Relaxed structures from a DFT study of these cases, among others:
- the reaction HfCl2* + F* + SiCl4(g) → HfCl3* + SiFCl3(g) at the added Hf atom (originally bonded to 6 F) on HfF4(100) with one added HfF4 unit
- the etch reaction HfF4(s) + 3 HCl(g) → HfFCl3(g) + 3 HF(g) of bulk HfF4 (C2/c)
- the reaction Hf* + 4 F* + 3 SiCl4(g) → HfFCl3(g) + 3 SiFCl3(g) at the added Hf atom (originally bonded to 6 F) on HfF4(100) with one added HfF4 unit
- the added Hf atom (originally bonded to 6 F) carrying 2 Cl (the surface has 2 F fewer) on HfF4(100) with one added HfF4 unit
- the added Hf atom (originally bonded to 6 F) carrying 3 Cl (the surface has 3 F fewer) on HfF4(100) with one added HfF4 unit
- the reaction Hf* + 4 F* + 3 HCl(g) → HfFCl3(g) + 3 HF(g) at the added Hf atom (originally bonded to 6 F) on HfF4(100) with one added HfF4 unit
- the reaction HfCl2* + F* + HCl(g) → HfCl3* + HF(g) at the added Hf atom (originally bonded to 6 F) on HfF4(100) with one added HfF4 unit
- the reaction HfCl3* + F* → HfFCl3(g) at the added Hf atom (originally bonded to 6 F) on HfF4(100) with one added HfF4 unit

They can include metastable forms and reference structures, such as a clean host or a free molecule. Learned potentials proposed many of the starting structures, and made any amorphous part.

A slab (3 Cl, 129 F and 33 Hf atoms), relaxed in r2SCAN+rVV10 with the first 54 atoms held:
165
Lattice="12.5099 0 0 -3.1301 12.1119 0 0 0 35" pbc="T T F"
F 6.862 3.337 6
F -0.847 4.198 6.009
F -0.958 9.393 6
F 3.844 10.254 6.009
F 12.185 1.041 6.611
F 3.534 3.062 6.595
F 4.365 7.097 6.611
F 8.224 9.118 6.595
F 9.27 5.714 6.898
F 1.45 11.769 6.898
F 7.005 0.626 7.086
F -0.815 6.682 7.086
F 9.272 3.13 7.294
F 1.452 9.186 7.294
Hf 7.364 2.529 7.61
Hf 10.753 4.718 7.566
Hf -0.456 8.585 7.61
Hf 2.933 10.774 7.566
F 1.586 2.205 8.095
F 6.276 8.261 8.095
F 4.196 5.037 8.199
F 8.885 11.093 8.199
F 5.468 2.561 8.308
F 10.158 8.617 8.308
F 11.482 2.902 8.389
F 3.661 8.958 8.389
Hf -0.117 1.059 8.47
Hf 3.429 3.119 8.461
Hf 4.573 7.115 8.47
Hf 8.118 9.175 8.461
F 7.421 4.031 8.985
F -0.319 5.206 9.028
F -0.399 10.087 8.985
F 4.371 11.262 9.028
F 1.973 4.347 9.243
F 6.662 10.404 9.243
F 10.512 0.708 9.254
F 3.602 1.217 9.28
F 8.157 1.512 9.276
F 6.129 6.044 9.302
F 2.691 6.764 9.254
F 8.292 7.274 9.28
F 0.337 7.568 9.277
F -1.691 12.1 9.302
F 9.638 5.04 9.384
F 1.818 11.096 9.384
F 0.243 1.979 10.409
F 4.248 3.604 10.396
Hf 7.881 5.522 10.368
Hf 1.084 5.927 10.354
F 4.932 8.034 10.409
F 8.938 9.661 10.396
Hf 0.06 11.578 10.368
Hf 5.774 11.983 10.354
F 7.171 0.325 11.42
F 6.287 4.591 11.42
F 2.769 5.389 11.433
F -0.66 6.392 11.407
F 0.858 9.92 11.385
F 5.284 10.254 11.447
F -1.518 10.652 11.419
F 7.446 11.44 11.419
F 4.658 0.387 11.51
F 2.286 0.932 11.508
F 9.456 1.52 11.513
F 8.676 3.915 11.46
F 0.608 4.203 11.475
F 9.351 6.434 11.517
F 6.974 6.968 11.521
F 1.628 7.554 11.528
F -0.021 0.388 12.285
Hf 0.913 2.268 12.339
Hf 4.385 4.419 12.319
F 4.693 6.431 12.337
Hf 5.608 8.325 12.33
F 7.476 9.125 12.346
Hf 9.073 10.481 12.297
F 2.791 3.076 12.387
F 5.189 2.57 12.735
F 3.615 8.594 12.733
F 9.863 8.628 12.736
F 11.437 2.583 12.767
F 2.59 10.795 12.948
Hf 5.974 0.703 13.124
F 7.561 2.054 13.115
Hf 9.423 2.871 13.126
F 10.332 4.763 13.131
Hf 10.653 6.777 13.137
F -0.261 8.151 13.148
Hf 1.618 8.946 13.076
F -0.13 5.765 13.824
F 0.328 10.374 13.812
F 5.662 4.76 13.944
F 5.596 9.683 13.918
F -2.159 10.838 13.909
F 4.09 0.544 14.004
F 9.727 0.957 14.004
F 1.562 1.146 13.984
F 0.966 3.569 14.01
F 8.038 4.206 13.967
F 3.155 4.899 14.031
F 8.675 6.593 13.985
F 6.276 7.28 14.038
F 7.868 10.936 13.95
F 4.452 11.834 14.014
F 1.922 7.118 14.079
F 2.428 9.412 15.014
F 6.135 1.44 15.092
F 10.053 3.177 15.058
Hf 1.399 5.307 15.075
Hf 7.148 5.688 15.085
F -1.755 7.371 15.063
Hf 6.161 11.306 15.083
Hf -0.656 11.698 15.051
F -0.93 9.74 15.779
F 2.84 1.329 16.092
F -0.255 4.412 16.069
F 0.427 6.768 16.148
F 6.994 9.703 16.06
F 6.699 3.864 16.197
F 8.824 5.169 16.196
F 5.389 6.034 16.156
F 4.528 10.433 16.16
F 1.059 11.282 16.22
F 8.428 0.733 16.25
F 7.645 12.076 16.317
F 2.161 3.846 16.418
F 2.793 6.245 16.379
F 7.536 7.239 16.428
F -2.209 11.873 16.399
Hf 2.628 10.174 16.923
Hf 6.972 1.978 16.994
F 11.329 2.228 17.029
Hf 10.44 4.119 16.977
Hf -0.912 8.086 17.089
F 1.116 8.857 17.074
F 4.929 2.275 17.228
F 10.766 6.124 17.283
F 9.616 8.501 17.251
F 3.133 12.111 17.341
F 8.761 2.939 17.358
F 3.672 8.455 17.442
Hf 3.011 2.557 17.809
Hf 4.19 6.493 17.825
Hf 12.045 0.484 17.876
F 1.042 1.936 17.935
Hf 7.566 8.734 17.909
F 4.097 4.487 17.955
F 8.53 10.573 18.142
F -0.869 9.988 18.201
F 5.958 7.204 18.389
F 3.278 0.623 18.493
F 6.07 9.762 18.511
F 10.71 4.023 18.828
F -0.349 7.553 18.805
F 6.881 2.053 18.868
F 10.804 0.828 19.233
Cl 2.008 10.346 19.384
F -2.216 11.975 19.354
F 3.271 6.586 19.453
F 8.25 8.036 19.515
F 2.741 3.055 19.597
Hf -0.415 11.142 19.858
Cl -1.221 9.486 21.239
Cl 3.425 0.474 21.533

A slab (3 Cl, 129 F and 33 Hf atoms), relaxed in r2SCAN+rVV10 with the first 54 atoms held:
165
Lattice="12.5099 0 0 -3.1301 12.1119 0 0 0 35" pbc="T T F"
F 6.862 3.337 6
F -0.847 4.198 6.009
F -0.958 9.393 6
F 3.844 10.254 6.009
F 12.185 1.041 6.611
F 3.534 3.062 6.595
F 4.365 7.097 6.611
F 8.224 9.118 6.595
F 9.27 5.714 6.898
F 1.45 11.769 6.898
F 7.005 0.626 7.086
F -0.815 6.682 7.086
F 9.272 3.13 7.294
F 1.452 9.186 7.294
Hf 7.364 2.529 7.61
Hf 10.753 4.718 7.566
Hf -0.456 8.585 7.61
Hf 2.933 10.774 7.566
F 1.586 2.205 8.095
F 6.276 8.261 8.095
F 4.196 5.037 8.199
F 8.885 11.093 8.199
F 5.468 2.561 8.308
F 10.158 8.617 8.308
F 11.482 2.902 8.389
F 3.661 8.958 8.389
Hf -0.117 1.059 8.47
Hf 3.429 3.119 8.461
Hf 4.573 7.115 8.47
Hf 8.118 9.175 8.461
F 7.421 4.031 8.985
F -0.319 5.206 9.028
F -0.399 10.087 8.985
F 4.371 11.262 9.028
F 1.973 4.347 9.243
F 6.662 10.404 9.243
F 10.512 0.708 9.254
F 3.602 1.217 9.28
F 8.157 1.512 9.276
F 6.129 6.044 9.302
F 2.691 6.764 9.254
F 8.292 7.274 9.28
F 0.337 7.568 9.277
F -1.691 12.1 9.302
F 9.638 5.04 9.384
F 1.818 11.096 9.384
F 0.243 1.979 10.409
F 4.248 3.604 10.396
Hf 7.881 5.522 10.368
Hf 1.084 5.927 10.354
F 4.932 8.034 10.409
F 8.938 9.661 10.396
Hf 0.06 11.578 10.368
Hf 5.774 11.983 10.354
F 7.158 0.313 11.411
F 6.264 4.618 11.404
F 2.78 5.407 11.433
F -0.668 6.375 11.422
F 0.872 9.955 11.429
F -1.527 10.655 11.411
F 7.469 11.456 11.414
F 4.678 0.374 11.499
F 2.293 0.932 11.508
F 9.443 1.51 11.53
F 8.619 3.912 11.47
F 0.607 4.215 11.472
F 9.347 6.471 11.497
F 6.969 6.976 11.515
F 1.603 7.565 11.507
F 5.302 10.256 11.45
F 0.004 0.391 12.338
Hf 0.915 2.27 12.323
Hf 4.388 4.428 12.318
Hf 5.604 8.327 12.338
Hf 9.073 10.485 12.316
F 2.776 3.096 12.358
F 4.68 6.451 12.398
F 7.478 9.132 12.364
F 5.183 2.582 12.708
F 11.435 2.574 12.716
F 3.591 8.633 12.697
F 9.872 8.623 12.728
F 10.314 4.752 12.982
Hf 5.969 0.719 13.119
F 7.55 2.088 13.095
Hf 9.437 2.868 13.136
Hf 10.638 6.763 13.104
Hf 1.605 8.929 13.118
F 2.524 10.818 13.128
F -0.252 8.078 13.166
F 0.213 10.308 13.832
F 4.008 0.634 13.909
F 5.731 4.752 13.918
F 1.91 6.93 13.94
F 5.566 9.656 13.929
F -2.142 10.81 13.911
F 4.514 11.874 13.904
F 1.629 1.243 13.997
F 0.904 3.595 13.977
F -0.304 5.718 13.984
F 8.747 6.553 14.019
F 6.357 7.268 14.023
F 7.833 10.959 13.966
F 9.744 1.027 14.079
F 8.107 4.165 14.086
F 3.2 4.82 14.054
F 10.247 3.3 15.015
Hf 1.407 5.263 15.048
F 2.23 9.151 15.04
Hf -0.613 11.774 15.023
F 6.09 1.465 15.069
Hf 7.16 5.68 15.114
F -1.764 7.572 15.078
Hf 6.101 11.307 15.094
F 1.255 11.287 15.847
F 0.422 6.856 16.034
F -2.431 12.106 15.999
F 5.357 6.056 16.087
F 6.911 9.682 16.071
F -0.953 9.977 16.135
F 4.406 10.517 16.074
F 8.349 0.76 16.197
F 2.264 3.666 16.242
F 6.703 3.923 16.247
F 8.943 5.249 16.248
F -0.132 4.451 16.269
F 2.895 1.096 16.433
F 7.526 7.221 16.436
F 7.501 12.061 16.418
F 2.671 6.06 16.455
Hf -0.945 8.092 16.929
F 3.704 8.302 16.932
Hf 6.923 1.982 17.01
Hf 10.474 4.101 17
Hf 2.572 10.175 17.043
F 11.313 2.221 17.07
F 9.601 8.528 17.134
F 8.786 2.932 17.237
F 4.894 2.311 17.3
F 1.013 8.771 17.27
F 6.233 0.072 17.397
F -1.56 6.225 17.468
Hf 12.14 0.425 17.76
Hf 4.177 6.557 17.764
F 1.055 1.945 17.944
Hf 2.968 2.698 17.89
Hf 7.542 8.738 17.904
F 4.17 4.535 17.956
F 8.531 10.548 18.124
F 0.961 11.017 18.227
F 5.945 7.23 18.376
F -1.744 11.638 18.408
F 6.099 9.772 18.573
F 3.19 9.879 18.793
F 6.946 2.183 18.877
F 10.588 4.066 18.866
F 3.302 1.159 19.257
F 2.281 3.693 19.335
F 3.159 6.77 19.321
F 11.331 0.813 19.404
F 8.312 7.963 19.439
Cl -0.945 8.85 19.384
Hf -0.231 11.307 19.856
Cl 1.51 10.966 21.324
Cl -1.894 11.773 21.413

A slab (3 Cl, 129 F and 33 Hf atoms), relaxed in r2SCAN+rVV10 with the first 54 atoms held:
165
Lattice="12.5099 0 0 -3.1301 12.1119 0 0 0 35" pbc="T T F"
F 6.862 3.337 6
F -0.847 4.198 6.009
F -0.958 9.393 6
F 3.844 10.254 6.009
F 12.185 1.041 6.611
F 3.534 3.062 6.595
F 4.365 7.097 6.611
F 8.224 9.118 6.595
F 9.27 5.714 6.898
F 1.45 11.769 6.898
F 7.005 0.626 7.086
F -0.815 6.682 7.086
F 9.272 3.13 7.294
F 1.452 9.186 7.294
Hf 7.364 2.529 7.61
Hf 10.753 4.718 7.566
Hf -0.456 8.585 7.61
Hf 2.933 10.774 7.566
F 1.586 2.205 8.095
F 6.276 8.261 8.095
F 4.196 5.037 8.199
F 8.885 11.093 8.199
F 5.468 2.561 8.308
F 10.158 8.617 8.308
F 11.482 2.902 8.389
F 3.661 8.958 8.389
Hf -0.117 1.059 8.47
Hf 3.429 3.119 8.461
Hf 4.573 7.115 8.47
Hf 8.118 9.175 8.461
F 7.421 4.031 8.985
F -0.319 5.206 9.028
F -0.399 10.087 8.985
F 4.371 11.262 9.028
F 1.973 4.347 9.243
F 6.662 10.404 9.243
F 10.512 0.708 9.254
F 3.602 1.217 9.28
F 8.157 1.512 9.276
F 6.129 6.044 9.302
F 2.691 6.764 9.254
F 8.292 7.274 9.28
F 0.337 7.568 9.277
F -1.691 12.1 9.302
F 9.638 5.04 9.384
F 1.818 11.096 9.384
F 0.243 1.979 10.409
F 4.248 3.604 10.396
Hf 7.881 5.522 10.368
Hf 1.084 5.927 10.354
F 4.932 8.034 10.409
F 8.938 9.661 10.396
Hf 0.06 11.578 10.368
Hf 5.774 11.983 10.354
F 7.175 0.334 11.426
F 6.288 4.589 11.421
F 2.769 5.388 11.435
F -0.665 6.387 11.402
F 0.854 9.925 11.392
F 5.28 10.254 11.447
F -1.518 10.65 11.418
F 7.443 11.439 11.42
F 4.665 0.392 11.498
F 2.287 0.931 11.51
F 9.453 1.522 11.512
F 8.68 3.912 11.455
F 0.609 4.202 11.474
F 9.348 6.428 11.527
F 6.973 6.966 11.522
F 1.629 7.553 11.528
F -0.022 0.385 12.276
Hf 0.912 2.267 12.338
Hf 4.386 4.418 12.32
F 4.693 6.431 12.338
Hf 5.608 8.324 12.33
F 7.475 9.124 12.339
Hf 9.074 10.48 12.296
F 2.794 3.074 12.39
F 5.194 2.571 12.74
F 3.615 8.595 12.728
F 9.861 8.627 12.737
F 11.438 2.582 12.772
F 2.582 10.796 12.942
Hf 5.97 0.7 13.126
F 7.561 2.053 13.147
Hf 9.421 2.87 13.123
F 10.34 4.762 13.143
Hf 10.657 6.778 13.14
F -0.263 8.153 13.124
Hf 1.619 8.945 13.076
F -0.117 5.774 13.813
F 0.33 10.348 13.849
F 8.037 4.233 13.935
F 5.654 4.762 13.95
F 5.598 9.675 13.919
F -2.152 10.836 13.909
F 7.874 10.926 13.948
F 4.064 0.541 13.967
F 9.733 0.946 13.99
F 1.537 1.147 13.983
F 0.974 3.571 14.008
F 3.154 4.904 14.033
F 8.694 6.607 14.009
F 6.279 7.274 14.04
F 4.453 11.822 14.008
F 1.916 7.131 14.091
F 2.463 9.424 15.005
F 6.114 1.391 15.107
F 10.019 3.163 15.061
Hf 1.4 5.305 15.076
Hf 7.151 5.686 15.085
F -1.721 7.397 15.064
Hf 6.165 11.304 15.079
Hf -0.662 11.709 15.052
F -0.949 9.781 15.835
F -0.281 4.409 16.026
F 2.841 1.366 16.053
F 7 9.701 16.055
F 8.433 0.732 16.239
F 6.715 3.832 16.164
F 8.814 5.157 16.2
F 5.406 6.01 16.185
F 0.431 6.737 16.168
F 4.538 10.43 16.169
F 1.083 11.31 16.179
F 7.656 12.078 16.299
F 2.814 6.269 16.366
F 7.543 7.24 16.429
F -2.207 11.907 16.413
F 2.132 3.864 16.45
Hf 2.623 10.183 16.909
Hf 6.979 1.967 17.001
F 11.365 2.235 17
Hf 10.44 4.112 16.971
F 1.118 8.842 17.02
Hf -0.899 8.08 17.098
F 4.935 2.281 17.221
F 10.754 6.118 17.271
F 9.632 8.49 17.273
F 8.773 2.927 17.371
F 3.161 12.103 17.39
F 3.634 8.484 17.534
Hf 3.018 2.543 17.803
Hf 4.184 6.5 17.833
Hf 12.028 0.492 17.882
Hf 7.578 8.74 17.904
F 1.053 1.909 17.962
F 4.074 4.49 17.96
F 8.567 10.577 18.108
F -0.81 9.942 18.282
F 3.294 0.573 18.388
F 5.947 7.239 18.379
F 6.105 9.796 18.512
F 10.749 4.012 18.817
F -0.3 7.487 18.781
F 1.816 10.457 18.789
F 6.877 2.09 18.871
F 10.637 0.809 19.095
F 3.29 6.556 19.475
F 8.247 8.044 19.518
F 2.814 2.958 19.619
Hf 0.058 11.059 19.811
Cl -2.254 11.987 20.055
Cl 4.383 0.395 21.184
Cl -0.175 9.351 21.332

A slab (3 Cl, 129 F and 33 Hf atoms), relaxed in r2SCAN+rVV10 with the first 54 atoms held:
165
Lattice="12.5099 0 0 -3.1301 12.1119 0 0 0 35" pbc="T T F"
F 6.862 3.337 6
F -0.847 4.198 6.009
F -0.958 9.393 6
F 3.844 10.254 6.009
F 12.185 1.041 6.611
F 3.534 3.062 6.595
F 4.365 7.097 6.611
F 8.224 9.118 6.595
F 9.27 5.714 6.898
F 1.45 11.769 6.898
F 7.005 0.626 7.086
F -0.815 6.682 7.086
F 9.272 3.13 7.294
F 1.452 9.186 7.294
Hf 7.364 2.529 7.61
Hf 10.753 4.718 7.566
Hf -0.456 8.585 7.61
Hf 2.933 10.774 7.566
F 1.586 2.205 8.095
F 6.276 8.261 8.095
F 4.196 5.037 8.199
F 8.885 11.093 8.199
F 5.468 2.561 8.308
F 10.158 8.617 8.308
F 11.482 2.902 8.389
F 3.661 8.958 8.389
Hf -0.117 1.059 8.47
Hf 3.429 3.119 8.461
Hf 4.573 7.115 8.47
Hf 8.118 9.175 8.461
F 7.421 4.031 8.985
F -0.319 5.206 9.028
F -0.399 10.087 8.985
F 4.371 11.262 9.028
F 1.973 4.347 9.243
F 6.662 10.404 9.243
F 10.512 0.708 9.254
F 3.602 1.217 9.28
F 8.157 1.512 9.276
F 6.129 6.044 9.302
F 2.691 6.764 9.254
F 8.292 7.274 9.28
F 0.337 7.568 9.277
F -1.691 12.1 9.302
F 9.638 5.04 9.384
F 1.818 11.096 9.384
F 0.243 1.979 10.409
F 4.248 3.604 10.396
Hf 7.881 5.522 10.368
Hf 1.084 5.927 10.354
F 4.932 8.034 10.409
F 8.938 9.661 10.396
Hf 0.06 11.578 10.368
Hf 5.774 11.983 10.354
F 7.166 0.317 11.421
F 8.663 3.905 11.438
F 6.283 4.592 11.415
F 2.77 5.396 11.432
F -0.666 6.383 11.404
F 0.858 9.961 11.445
F 5.292 10.253 11.445
F -1.523 10.653 11.423
F 7.457 11.444 11.413
F 4.674 0.381 11.504
F 2.291 0.926 11.514
F 9.448 1.511 11.519
F 0.604 4.208 11.47
F 9.347 6.459 11.497
F 6.969 6.963 11.533
F 1.616 7.569 11.513
F -0.008 0.387 12.305
Hf 0.913 2.268 12.332
Hf 4.388 4.422 12.315
F 4.684 6.44 12.35
Hf 5.604 8.326 12.339
Hf 9.073 10.483 12.305
F 2.783 3.08 12.363
F 7.478 9.122 12.355
F 5.17 2.57 12.747
F 11.436 2.579 12.741
F 3.604 8.617 12.719
F 9.872 8.635 12.733
F 10.335 4.762 13.041
Hf 5.974 0.709 13.125
F 7.55 2.082 13.113
Hf 9.424 2.876 13.113
Hf 10.642 6.771 13.105
F -0.26 8.118 13.133
Hf 1.613 8.933 13.114
F 2.551 10.802 13.074
F 8.07 4.239 13.945
F 5.68 4.768 13.935
F -0.201 5.758 13.89
F 5.585 9.682 13.915
F 0.268 10.29 13.932
F -2.153 10.832 13.94
F 7.859 10.952 13.944
F 4.047 0.526 13.963
F 9.745 1 14.034
F 1.57 1.181 14.002
F 0.943 3.587 13.982
F 3.177 4.862 14.016
F 8.692 6.607 13.987
F 1.927 7.026 13.991
F 4.497 11.865 13.955
F 6.263 7.271 14.063
F 10.104 3.255 15.02
Hf 1.415 5.298 15.045
F -1.749 7.427 15.04
F 6.103 1.42 15.082
Hf 7.158 5.685 15.093
F 2.305 9.251 15.055
Hf 6.152 11.317 15.089
Hf -0.65 11.736 15.063
F 6.967 9.682 16.031
F 2.929 1.354 16.12
F 6.784 3.837 16.123
F -0.184 4.43 16.135
F 0.489 6.828 16.14
F -1.019 9.893 16.066
F 4.488 10.502 16.125
F 8.419 0.761 16.232
F 8.878 5.216 16.202
F 5.402 5.89 16.241
F 1.057 11.294 16.212
F 2.251 3.812 16.284
F -2.238 12.021 16.344
F 7.614 12.033 16.349
F 2.802 6.169 16.358
F 7.485 7.224 16.438
F 11.297 2.215 16.95
Hf 6.968 1.982 16.999
Hf 10.462 4.103 16.967
Hf -0.956 8.059 16.977
Hf 2.625 10.185 16.99
F 3.718 8.368 17.14
F 9.562 8.533 17.05
F 4.936 2.46 17.194
F 6.201 0.08 17.341
F 8.784 2.952 17.35
F 10.863 6.124 17.327
F 0.972 8.953 17.284
F 1.025 2.087 17.762
Hf 3.001 2.599 17.761
Hf 4.174 6.537 17.819
Hf 12.051 0.528 17.887
Hf 7.601 8.774 17.879
F 8.651 10.594 18.146
F 3.856 4.511 18.172
F 5.917 7.281 18.392
F 6.163 9.852 18.514
F 3.36 0.748 18.555
F 10.795 3.991 18.81
F -0.98 8.179 18.839
F 6.874 2.159 18.861
F 2.74 10.108 18.851
F 10.717 0.862 19.157
F 0.93 0.211 19.336
F 3.179 6.784 19.385
F 8.32 7.97 19.416
F 2.535 2.722 19.688
Hf 2.664 0.628 20.617
Cl -0.199 10.463 20.835
Cl 4.743 1.344 21.352
Cl 1.22 1.282 22.294

A molecule (3 Cl, 1 F and 1 Hf atoms), relaxed in r2SCAN+rVV10:
5
pbc="F F F"
Hf -0.045 -0.03 -0.039
F -1.302 -0.872 -1.138
Cl -0.542 2.22 0.056
Cl -0.164 -0.968 2.065
Cl 2.053 -0.351 -0.943
